Relaxed structures from a DFT study of these cases:
- an O vacancy near the interface of amorphous Al2O3 on amorphous InGaZn4O7
- an O vacancy with added H near the interface of amorphous Al2O3 on amorphous InGaZn4O7

They can include metastable forms and reference structures, such as a clean host or a free molecule. Learned potentials proposed many of the starting structures, and made any amorphous part.

A periodic cell (Al52Ga11HIn11O154Zn44, charge +1), relaxed in r2SCAN:
273
Lattice="11 0 0 0 11 0 0 0 25.5228" pbc="T T T"
Al 3.628 1.337 0.045
Zn 3.569 4.395 0.05
Zn 0.557 1.313 0.201
O 5.527 3.91 0.172
O 8.562 7.74 0.161
Al 10.692 4.57 0.365
Zn 2.252 6.963 0.39
Zn 10.518 7.898 0.434
Zn 5.09 8.616 0.372
Ga 6.657 0.491 0.489
O 7.011 9.72 0.572
In 7.559 5.809 0.662
O 3.213 8.83 0.791
Zn 8.61 2.308 1.407
O 6 7.184 1.441
O 2.995 5.588 1.454
O 3.946 1.859 1.704
O 10.414 1.559 1.822
O 6.869 1.359 2.097
O 7.735 3.975 2.067
O 0.868 7.596 2.094
In 7.736 8.445 2.114
O 10.845 4.469 2.162
In 5.671 3.185 2.25
Zn 4.463 6.49 2.409
Zn 1.357 5.698 2.594
O 8.682 6.597 2.559
Zn 2.361 8.896 2.623
Zn 10.706 10.889 2.77
O 9.517 9.37 2.926
Ga 3.027 0.943 3.047
O 1.648 10.668 3.026
Zn 0.321 2.759 3.17
O 4.838 4.85 3.389
Zn 10.454 7.682 3.517
In 8.933 4.81 3.624
O 3.774 7.883 3.626
O 6.925 9.575 3.656
Zn 6.266 0.544 3.767
O 2.147 2.422 3.808
O 4.363 10.922 3.79
O 5.415 2.422 4.303
Zn 5.24 8.913 4.439
O 1.951 5.455 4.466
Ga 8.634 10.043 4.579
O 10.168 3.338 4.717
In 3.393 3.826 4.731
O 10.252 0.174 4.766
O 0.875 8.346 4.848
Zn 5.733 5.704 4.879
O 9.911 6.277 5.025
Zn 2.566 7.314 5.075
Zn 0.979 10.297 5.198
O 7.545 4.949 5.267
O 7.642 0.48 5.352
O 6.332 7.334 5.614
Zn 4.279 0.489 5.665
In 0.348 4.827 5.74
O 8.877 8.639 5.73
Zn 9.406 1.629 5.871
Ga 8.122 6.843 5.916
In 6.472 3.08 5.978
O 2.421 0.247 6.13
O 4.78 4.467 6.185
O 5.029 9.726 6.192
O 1.84 3.585 6.603
In 10.689 7.947 6.614
O 3.26 7.728 6.828
Zn 6.617 10.722 6.869
O 5.415 1.438 7.015
Zn 1.478 1.65 6.953
O 8.104 2.573 7.161
Zn 5.325 8.094 7.267
O 0.551 6.146 7.418
O 0.752 9.526 7.379
Zn 2.806 9.614 7.367
O 10.633 1.544 7.511
O 8.876 6.976 7.681
Zn 4.666 5.008 8.023
Zn 2.303 6.794 8.183
O 6.642 9.547 8.406
Zn 4.22 1.191 8.539
Ga 1.945 3.824 8.484
Zn 10.966 10.867 8.508
Zn 9.667 2.902 8.551
O 5.578 6.653 8.568
Zn 6.929 2.209 8.696
O 2.501 2.074 8.757
Zn 10.124 5.762 8.878
O 3.79 10.319 8.91
O 5.777 3.782 9.044
O 3.022 5.16 9.067
In 8.237 8.44 9.104
O 0.344 3.967 9.369
O 8.729 4.485 9.368
Zn 7 5.365 9.433
O 9.434 10.105 9.541
O 2.321 7.707 9.838
O 5.637 1.31 9.961
O 8.526 2.03 10.055
Zn 5.648 10.255 10.103
O 1.067 10.96 10.119
O 10.372 7.156 10.238
Zn 5.396 7.331 10.376
O 7.435 7.087 10.467
In 2.754 9.611 10.626
Ga 8.509 0.326 10.719
In 2.095 1.672 10.852
Ga 5.347 2.933 10.88
Ga 1.027 7.227 11.015
O 3.541 3.244 11.156
Ga 8.489 3.651 11.177
Zn 3.385 5.174 11.186
O 4.675 8.889 11.237
Zn 10.702 9.812 11.173
Zn 0.393 4.401 11.293
O 7.201 10.249 11.289
O 6.729 4.138 11.389
Zn 8.908 6.992 11.73
O 9.648 4.974 11.882
O 4.875 6.164 11.949
O 2.975 0.183 12.043
O 9.794 0.278 12.041
O 1.141 8.782 11.998
O 0.738 2.682 12.144
O 1.642 5.771 12.054
O 9.409 8.671 12.636
H 5.422 2.301 12.675
O 8.587 2.577 12.834
Ga 10.254 1.779 12.894
Zn 6.415 5.385 12.865
Zn 4.735 7.91 12.97
Zn 7.744 9.619 13.025
O 7.991 6.382 13.586
Zn 0.047 8.616 13.619
Al 2.989 0.027 13.754
Zn 9.738 5.561 13.757
O 2.996 7.5 13.87
Zn 4.662 2.749 14.034
Al 2.04 6.026 13.981
Zn 1.675 2.755 14.06
O 6.317 8.39 14.083
O 2.768 4.39 14.153
O 0.263 6.741 14.271
O 0.178 1.424 14.398
O 6.538 4.165 14.428
O 4.156 9.871 14.435
O 3.144 1.565 14.455
Ga 8.117 3.199 14.537
O 1.569 9.965 14.629
O 7.243 10.67 14.604
O 9.858 3.928 14.736
Al 7.55 7.41 14.991
Al 2.92 8.748 15.069
Al 5.788 9.846 15.232
Al 0.408 0.129 15.516
O 9.045 7.888 15.845
Al 8.178 0.22 15.948
O 7.99 1.937 15.875
O 1.885 5.991 15.94
O 9.794 10.454 15.86
O 4.669 3.212 15.997
Al 3.059 4.401 16.034
Al 5.989 4.83 16.041
O 4.401 5.676 15.987
Al 0.297 6.749 16.105
O 1.458 3.313 16.181
Al 10.754 3.896 16.244
O 6.83 6.437 16.246
O 5.367 0.2 16.537
O 3.203 8.319 16.699
O 6.336 8.919 16.674
O 10.243 5.55 16.818
O 0.438 8.325 16.939
Al 9.78 9.025 16.929
O 0.935 0.593 17.035
O 7.517 4.208 16.977
Al 4.887 1.815 17.07
O 9.926 2.929 17.366
Al 3.526 6.437 17.406
Al 1.647 2.061 17.489
Al 8.027 2.574 17.604
Al 8.625 5.418 17.646
O 7.789 10.982 17.699
Al 6.418 7.479 17.795
O 3.321 1.586 17.892
O 3.115 4.646 17.867
Al 1.939 8.621 17.952
Al 6.105 10.259 17.956
O 6.195 2.406 18.178
O 5.025 6.549 18.438
O 7.769 6.62 18.618
O 2.383 7.089 18.625
O 9.541 9.429 18.643
O 2.284 10.071 18.828
O 1.141 2.936 18.928
O 8.799 1.893 19.141
O 5.973 8.837 19.065
Al 8.964 0.128 19.241
Al 3.364 0.412 19.238
Al 10.231 3.076 19.174
O 9.164 4.569 19.186
O 5.127 0.182 19.299
Al 2.529 4.157 19.451
Al 5.754 3.095 19.73
O 0.771 8.428 20.045
O 3.953 3.084 20.101
O 6.458 4.688 20.081
O 1.157 5.253 20.079
Al 5.202 5.929 20.084
Al 10.032 8.499 20.054
Al 8.171 5.636 20.211
O 10.702 0.253 20.254
Al 2.055 6.904 20.349
Al 1.217 10.164 20.405
O 9.376 6.988 20.481
O 7.772 10.772 20.549
O 3.58 5.563 20.635
Al 5.045 8.641 20.562
O 2.472 0.449 20.786
Al 6.126 0.339 20.854
O 10.577 3.009 20.977
O 3.315 8.312 20.965
O 5.925 2.063 21.152
O 5.871 7.16 21.182
Al 0.608 4.346 21.454
O 9.564 9.186 21.64
O 5.29 9.99 21.645
Al 10.767 1.402 21.689
Al 4.263 2.624 21.854
O 2.218 3.737 22.074
O 8.379 5.566 22.061
O 1.834 6.627 22.145
Al 9.054 7.306 22.202
Al 8.417 10.461 22.227
O 0.978 10.053 22.336
O 9.243 1.11 22.514
Al 3.305 5.319 22.524
Al 2.372 0.311 22.582
O 3.979 1.14 22.78
O 4.734 4.079 22.814
Al 2.982 8.061 22.75
O 6.85 0.305 22.989
O 1.081 1.592 22.963
O 10.802 4.805 22.98
O 7.642 7.964 22.983
Al 5.988 7.222 23.077
O 4.224 6.821 23.151
O 10.454 7.491 23.292
O 7.567 3.376 23.395
Al 8.972 4.578 23.359
Al 10.64 9.309 23.375
Al 5.079 10.56 23.382
Al 7.908 1.652 23.537
O 3.268 9.835 23.488
Al 0.833 6.347 23.678
Al 1.664 3.248 23.797
O 8.986 9.938 23.896
Al 6.056 4.22 23.998
O 2.293 5.088 24.102
O 5.76 8.859 24.091
O 6.55 5.885 24.205
O 1.955 7.853 24.235
Al 7.713 8.886 24.551
O 3.051 2.733 24.763
Al 2.136 9.56 25.018
O 5.056 0.403 25.082
O 0.418 3.154 25.129
O 9.082 4.715 25.145
O 0.313 9.536 25.087
O 8.029 1.469 25.263
O 0.351 6.137 25.443
O 2.185 0.311 25.512

A periodic cell (Al52Ga11HIn11O154Zn44, charge +1), relaxed in r2SCAN:
273
Lattice="11 0 0 0 11 0 0 0 25.5228" pbc="T T T"
O 2.183 0.317 0.015
Al 3.625 1.347 0.061
Zn 3.565 4.386 0.059
Zn 0.553 1.316 0.218
O 5.52 3.897 0.18
O 8.563 7.753 0.176
Al 10.682 4.571 0.355
Zn 2.252 6.964 0.387
Zn 10.518 7.905 0.432
Zn 5.092 8.639 0.385
Ga 6.647 0.502 0.514
O 7.008 9.732 0.585
In 7.562 5.817 0.668
O 3.213 8.839 0.803
Zn 8.622 2.311 1.42
O 6.017 7.198 1.436
O 2.994 5.594 1.454
O 3.958 1.877 1.716
O 10.422 1.555 1.846
O 6.875 1.372 2.124
O 7.76 3.985 2.076
O 10.85 4.47 2.149
O 0.876 7.602 2.079
In 7.748 8.455 2.128
In 5.701 3.195 2.281
Zn 4.467 6.517 2.385
Zn 1.352 5.699 2.585
O 8.711 6.61 2.578
Zn 2.358 8.893 2.643
Zn 10.723 10.898 2.818
O 9.538 9.367 2.974
Ga 3.052 0.952 3.059
O 1.677 10.681 3.057
Zn 0.339 2.777 3.171
O 4.885 4.877 3.334
Zn 10.483 7.675 3.505
In 8.952 4.821 3.641
O 3.801 7.902 3.629
O 6.953 9.574 3.675
Zn 6.331 0.601 3.834
O 2.164 2.433 3.819
O 4.417 10.975 3.811
O 5.452 2.494 4.419
Zn 5.237 8.988 4.446
O 1.953 5.461 4.452
Ga 8.658 10.012 4.623
O 10.209 3.373 4.719
In 3.438 3.851 4.665
O 10.291 0.167 4.809
Zn 5.737 5.78 4.84
O 0.95 8.381 4.809
O 9.96 6.317 5.053
Zn 2.619 7.293 5.082
Zn 1.052 10.335 5.223
O 7.563 5.026 5.269
O 7.665 0.436 5.362
O 6.366 7.405 5.582
Zn 4.346 0.618 5.666
In 0.387 4.831 5.759
O 8.931 8.654 5.848
Zn 9.434 1.594 5.894
Ga 8.142 6.865 5.913
O 4.648 4.683 6.104
O 2.493 0.306 6.16
In 6.457 3.271 6.177
O 4.998 9.782 6.226
In 10.798 7.966 6.563
O 1.857 3.603 6.683
O 3.277 7.72 6.842
Zn 6.631 10.792 6.899
Zn 1.521 1.684 6.966
O 5.437 1.477 7.081
O 8.208 2.492 7.128
Zn 5.371 8.143 7.233
Zn 2.935 9.645 7.34
O 0.598 6.19 7.427
O 0.837 9.54 7.378
O 10.723 1.524 7.564
O 8.716 6.857 7.738
Zn 4.665 5.114 7.992
O 6.24 4.04 8.221
Zn 2.374 6.794 8.236
O 6.727 9.597 8.407
Zn 9.699 2.898 8.507
Ga 1.977 3.841 8.543
O 5.572 6.757 8.547
Zn 0.057 10.853 8.547
Zn 4.237 1.225 8.575
Zn 6.976 2.334 8.758
Zn 7.28 5.632 8.842
Zn 10.238 5.762 8.905
O 2.585 2.146 8.962
O 3.86 10.343 8.954
In 8.33 8.49 9.1
O 3.127 5.106 9.19
O 8.798 4.501 9.32
O 0.377 4.032 9.388
O 9.491 10.149 9.595
O 2.36 7.701 9.877
O 5.665 1.429 9.974
Zn 5.679 10.216 10.05
O 8.547 2.071 10.052
O 10.425 7.178 10.226
O 1.14 10.949 10.17
O 7.503 7.099 10.416
Zn 5.491 7.288 10.397
Ga 8.548 0.373 10.736
In 2.811 9.592 10.655
In 2.14 1.649 10.99
Ga 8.452 3.737 11.056
Ga 1.062 7.229 11.053
O 4.736 8.862 11.247
O 6.644 3.981 11.335
Zn 0.383 4.406 11.331
Zn 3.466 5.065 11.275
Zn 10.753 9.934 11.264
O 7.145 10.422 11.314
Ga 5.498 2.534 11.408
O 3.775 3.124 11.7
Zn 8.958 6.973 11.709
O 9.608 5 11.823
O 4.908 6.16 11.952
O 1.137 8.793 12.03
O 3.065 0.141 12.092
O 9.782 0.395 12.091
O 0.727 2.678 12.118
O 1.675 5.738 12.056
O 9.332 8.694 12.586
Zn 6.453 5.367 12.766
O 8.569 2.735 12.883
H 5.995 1.86 12.982
Ga 10.224 1.909 13.007
Zn 4.697 7.882 12.98
Zn 7.66 9.6 12.974
O 7.987 6.247 13.626
Zn 10.954 8.587 13.585
Al 2.975 0.038 13.815
Zn 9.622 5.263 13.782
O 2.971 7.452 13.89
Zn 4.271 3.139 14.011
Al 1.937 6.011 14.009
Ga 7.246 2.567 14.127
O 6.34 8.371 14.067
Zn 1.518 2.808 14.161
O 2.758 4.412 14.214
O 0.186 6.776 14.198
O 6.15 4.077 14.301
O 0.214 1.272 14.36
O 3.122 1.629 14.396
O 10.675 3.881 14.435
O 4.146 9.841 14.452
O 7.184 10.714 14.555
O 1.596 9.958 14.687
Al 7.541 7.351 14.972
Al 2.899 8.711 15.074
Al 5.769 9.834 15.228
Al 0.389 0.066 15.551
O 7.877 1.93 15.742
O 9.031 7.85 15.833
O 9.746 10.418 15.845
Al 8.15 0.205 15.919
O 1.7 5.923 15.924
Al 5.862 4.799 16.039
O 4.304 5.713 16.033
Al 0.125 6.758 16.01
O 4.588 3.257 16.12
Al 2.962 4.437 16.142
Al 10.824 3.893 16.167
O 6.757 6.41 16.212
O 1.516 3.25 16.285
O 5.334 0.193 16.538
O 10.078 5.496 16.638
O 3.154 8.285 16.711
O 6.344 8.924 16.665
O 7.391 4.185 16.936
O 0.37 8.29 16.943
Al 9.725 9.007 16.937
O 0.845 0.562 17.088
Al 4.836 1.807 17.091
O 9.871 2.949 17.243
Al 7.985 2.575 17.508
Al 3.52 6.472 17.482
Al 1.615 2.002 17.552
Al 8.532 5.381 17.564
O 7.773 0.003 17.665
Al 6.399 7.479 17.786
O 3.286 1.535 17.929
O 3.062 4.712 17.941
Al 1.871 8.603 17.944
Al 6.094 10.266 17.954
O 6.179 2.359 18.179
O 5.019 6.568 18.476
O 7.758 6.615 18.567
O 9.499 9.438 18.642
O 2.36 7.116 18.666
O 2.241 10.046 18.83
O 1.092 2.936 18.949
O 8.797 1.903 19.057
Al 10.196 3.091 19.113
O 9.135 4.574 19.11
O 5.977 8.839 19.06
Al 8.956 0.148 19.223
O 5.112 0.158 19.31
Al 3.35 0.353 19.252
Al 2.5 4.171 19.505
Al 5.746 3.092 19.712
O 3.946 3.095 20.106
O 6.448 4.689 20.064
O 1.118 5.274 20.101
Al 5.186 5.923 20.111
O 0.728 8.427 20.067
Al 9.993 8.511 20.053
Al 8.164 5.634 20.168
O 10.678 0.26 20.255
Al 2.02 6.922 20.375
Al 1.186 10.158 20.416
O 9.332 6.999 20.464
O 7.769 10.805 20.539
Al 5.04 8.64 20.563
O 3.56 5.566 20.658
O 2.457 0.428 20.787
Al 6.117 0.341 20.858
O 10.511 3.027 20.954
O 3.306 8.323 20.98
O 5.922 2.067 21.142
O 5.861 7.161 21.194
Al 0.556 4.345 21.454
O 9.531 9.189 21.639
Al 10.742 1.427 21.674
O 5.295 9.985 21.651
Al 4.276 2.622 21.85
O 8.37 5.553 22.034
O 2.178 3.753 22.064
O 1.823 6.644 22.164
Al 9.032 7.299 22.195
Al 8.409 10.48 22.223
O 0.963 10.05 22.341
O 9.232 1.123 22.523
Al 3.284 5.323 22.534
Al 2.358 0.312 22.581
O 3.972 1.14 22.771
O 4.717 4.077 22.821
Al 2.974 8.07 22.764
O 1.067 1.599 22.942
O 6.84 0.316 22.989
O 10.776 4.81 22.987
O 7.634 7.945 23.006
Al 5.976 7.221 23.091
O 4.212 6.823 23.167
O 10.438 7.495 23.284
O 7.548 3.375 23.402
Al 8.945 4.582 23.354
Al 10.625 9.312 23.377
Al 5.073 10.566 23.387
O 3.257 9.846 23.498
Al 7.901 1.655 23.554
Al 0.815 6.352 23.681
Al 1.649 3.248 23.791
O 8.971 9.947 23.894
Al 6.039 4.215 24.01
O 2.278 5.084 24.108
O 5.755 8.869 24.099
O 6.542 5.879 24.211
O 1.944 7.863 24.248
Al 7.706 8.892 24.559
O 3.034 2.73 24.764
Al 2.128 9.569 25.032
O 5.053 0.415 25.09
O 0.4 3.147 25.123
O 9.069 4.722 25.141
O 0.303 9.548 25.088
O 8.021 1.474 25.281
O 0.338 6.14 25.442

A periodic cell (Al52Ga11HIn11O154Zn44, charge +1), relaxed in r2SCAN:
273
Lattice="11 0 0 0 11 0 0 0 25.5228" pbc="T T T"
Al 3.649 1.353 0.033
Zn 0.555 1.31 0.147
Zn 3.597 4.398 0.07
O 8.57 7.74 0.15
O 5.556 3.917 0.179
Al 10.703 4.583 0.341
Zn 2.244 6.974 0.391
Zn 5.106 8.627 0.38
Ga 6.652 0.493 0.534
Zn 10.518 7.91 0.452
O 7.019 9.724 0.57
In 7.57 5.796 0.671
O 3.229 8.848 0.785
Zn 8.62 2.318 1.407
O 3.009 5.607 1.44
O 6.018 7.182 1.42
O 3.983 1.873 1.687
O 10.427 1.557 1.768
O 6.882 1.356 2.14
O 7.772 3.98 2.076
O 10.892 4.482 2.114
O 0.897 7.603 2.081
In 7.747 8.427 2.105
In 5.722 3.195 2.296
Zn 4.476 6.513 2.395
O 8.723 6.589 2.541
Zn 1.381 5.692 2.597
Zn 2.388 8.894 2.617
Zn 10.667 10.882 2.689
O 9.539 9.338 2.906
Ga 3.048 0.955 3.007
O 1.65 10.681 2.974
Zn 0.371 2.78 3.081
O 4.879 4.874 3.333
Zn 10.492 7.665 3.508
O 3.793 7.902 3.619
O 6.931 9.562 3.623
In 8.959 4.825 3.652
O 2.169 2.416 3.779
O 4.362 10.972 3.814
Zn 6.264 0.624 3.869
O 5.452 2.51 4.399
O 2.004 5.439 4.448
Zn 5.273 8.922 4.453
O 10.251 3.357 4.605
Ga 8.615 10.005 4.562
O 10.246 0.155 4.702
In 3.463 3.799 4.67
O 0.941 8.383 4.847
Zn 5.747 5.724 4.853
O 10.064 6.29 5.012
Zn 1.027 10.332 4.984
Zn 2.616 7.277 5.069
O 7.59 5.137 5.247
O 7.626 0.399 5.354
O 6.267 7.393 5.63
Zn 4.175 0.473 5.692
Zn 9.447 1.625 5.719
In 0.397 4.78 5.713
O 8.904 8.597 5.71
Ga 8.063 6.88 5.916
O 4.69 4.604 6.131
O 2.309 0.157 6.163
O 4.978 9.741 6.194
In 6.395 3.149 6.298
O 1.821 3.53 6.605
In 10.735 7.87 6.554
O 8.325 2.727 6.758
O 3.228 7.659 6.855
Zn 6.565 10.794 6.87
O 5.312 1.407 7.017
Zn 1.399 1.608 6.983
Zn 5.251 8.143 7.26
Zn 2.701 9.536 7.368
O 0.583 6.042 7.485
O 10.579 1.44 7.581
O 8.843 6.95 7.691
O 0.735 9.252 7.668
Zn 4.708 5.183 7.959
O 6.213 3.984 8.321
Zn 2.292 6.781 8.268
Zn 9.307 2.766 8.386
Ga 2.031 3.797 8.448
O 6.647 9.645 8.417
Zn 4.178 1.073 8.517
Zn 10.909 10.759 8.482
O 5.614 6.775 8.585
O 2.524 2.01 8.683
Zn 10.191 5.817 8.88
O 3.783 10.2 8.881
In 8.206 8.47 9.014
O 3.134 5.09 9.105
Zn 7.211 5.466 9.248
O 8.958 4.456 9.36
O 9.38 10.094 9.597
Zn 6.377 2.75 9.736
O 0.639 3.664 9.655
O 2.455 7.662 9.931
O 8.31 2.067 10.053
Zn 5.656 10.164 10.073
O 1.048 10.93 10.144
O 5.28 1.246 10.193
O 10.499 7.115 10.313
O 7.488 7.131 10.436
Zn 5.379 7.299 10.407
In 1.561 1.869 10.62
In 2.76 9.655 10.623
Ga 8.455 0.368 10.707
O 6.771 4.237 11.092
Ga 1.145 7.234 11.097
Ga 8.532 3.718 11.164
Zn 3.471 4.978 11.189
Zn 10.643 9.8 11.197
O 3.243 3.054 11.344
O 4.67 8.891 11.287
Zn 0.398 4.495 11.387
O 7.107 10.394 11.369
Ga 4.402 1.696 11.739
Zn 8.951 7.019 11.697
O 9.641 5.034 11.925
O 9.812 0.394 11.956
O 4.846 6.12 11.95
O 1.172 8.848 12.02
O 3.126 0.313 12.072
O 1.722 5.762 12.131
O 0.581 2.754 12.306
O 9.389 8.72 12.625
Zn 6.45 5.304 12.701
O 8.459 2.637 12.857
Ga 10.112 1.822 12.999
H 5.388 2.043 12.96
Zn 4.715 7.86 12.984
Zn 7.686 9.619 13.02
O 7.926 6.356 13.581
Zn 0.031 8.634 13.612
Al 2.944 0.042 13.814
Zn 9.694 5.594 13.793
O 2.99 7.505 13.91
Al 2.066 6.007 13.992
Zn 1.609 2.747 14.055
O 6.283 8.406 14.088
Zn 4.503 3.011 14.17
O 2.847 4.354 14.196
O 0.231 6.779 14.251
O 6.378 4.144 14.38
O 0.079 1.411 14.465
O 3.11 1.601 14.466
O 4.123 9.898 14.482
Ga 8.023 3.246 14.584
O 1.551 9.993 14.641
O 7.217 10.68 14.612
O 9.791 3.936 14.748
Al 7.497 7.394 14.977
Al 2.902 8.755 15.101
Al 5.766 9.863 15.249
Al 0.357 0.118 15.559
O 8.999 7.859 15.841
O 7.955 1.94 15.885
O 1.798 5.927 15.888
O 9.752 10.428 15.878
Al 8.148 0.223 15.961
O 4.332 5.71 16.019
O 4.65 3.267 16.125
Al 2.988 4.431 16.108
Al 5.916 4.854 16.05
Al 0.248 6.753 16.08
O 1.428 3.3 16.188
Al 10.723 3.895 16.24
O 6.757 6.449 16.241
O 5.356 0.222 16.56
O 3.141 8.304 16.728
O 6.311 8.935 16.687
O 10.215 5.549 16.814
O 7.507 4.217 16.908
O 0.396 8.311 16.944
Al 9.728 8.996 16.936
O 0.905 0.58 17.069
Al 4.883 1.826 17.129
O 9.905 2.931 17.37
Al 1.621 2.052 17.508
Al 3.53 6.469 17.463
Al 8.017 2.584 17.612
Al 8.605 5.415 17.637
O 7.771 10.994 17.712
Al 6.403 7.494 17.804
O 3.3 1.592 17.912
O 3.063 4.686 17.907
Al 1.874 8.617 18.002
Al 6.092 10.274 17.976
O 6.208 2.43 18.207
O 5.024 6.557 18.468
O 7.761 6.626 18.6
O 9.511 9.429 18.643
O 2.364 7.09 18.651
O 2.282 10.079 18.837
O 1.121 2.941 18.939
O 8.79 1.897 19.148
O 5.96 8.848 19.075
Al 8.953 0.134 19.247
Al 10.216 3.078 19.183
O 9.129 4.562 19.173
O 5.126 0.207 19.311
Al 3.359 0.415 19.255
Al 2.51 4.159 19.487
Al 5.757 3.11 19.757
O 0.761 8.451 20.007
O 3.953 3.096 20.11
O 6.455 4.705 20.092
O 1.139 5.26 20.099
Al 5.195 5.938 20.114
Al 10.02 8.51 20.051
Al 8.163 5.646 20.21
O 10.694 0.265 20.256
Al 2.054 6.901 20.37
Al 1.207 10.181 20.412
O 9.369 6.995 20.471
Al 5.037 8.65 20.574
O 7.765 10.778 20.553
O 3.57 5.571 20.651
O 2.465 0.463 20.795
Al 6.127 0.354 20.884
O 10.56 3.018 20.986
O 3.307 8.317 20.97
O 5.922 2.078 21.172
O 5.869 7.174 21.192
Al 0.592 4.351 21.47
O 9.562 9.195 21.633
O 5.276 10.001 21.649
Al 10.76 1.411 21.698
Al 4.257 2.635 21.869
O 2.213 3.743 22.071
O 8.375 5.576 22.054
O 1.83 6.644 22.155
Al 9.053 7.316 22.199
Al 8.417 10.465 22.229
O 0.977 10.057 22.333
O 9.239 1.116 22.523
Al 3.304 5.331 22.543
Al 2.373 0.317 22.592
O 3.976 1.149 22.79
O 4.733 4.092 22.818
Al 2.982 8.074 22.76
O 6.846 0.311 22.975
O 1.08 1.595 22.967
O 10.789 4.829 22.98
O 7.643 7.98 22.977
Al 5.991 7.231 23.088
O 4.223 6.833 23.157
O 10.455 7.508 23.282
O 7.566 3.379 23.39
Al 8.961 4.588 23.357
Al 10.644 9.318 23.384
Al 5.083 10.56 23.394
Al 7.902 1.655 23.549
O 3.269 9.842 23.486
Al 0.827 6.364 23.678
Al 1.678 3.262 23.802
O 8.99 9.948 23.895
Al 6.06 4.226 24.004
O 2.29 5.096 24.103
O 5.761 8.866 24.09
O 6.563 5.891 24.195
O 1.951 7.87 24.238
Al 7.72 8.893 24.555
O 3.07 2.753 24.759
Al 2.145 9.573 25.024
O 5.07 0.406 25.084
O 0.419 3.162 25.103
O 9.083 4.715 25.137
O 0.318 9.558 25.093
O 8.008 1.473 25.275
O 0.344 6.158 25.429
O 2.203 0.33 25.491
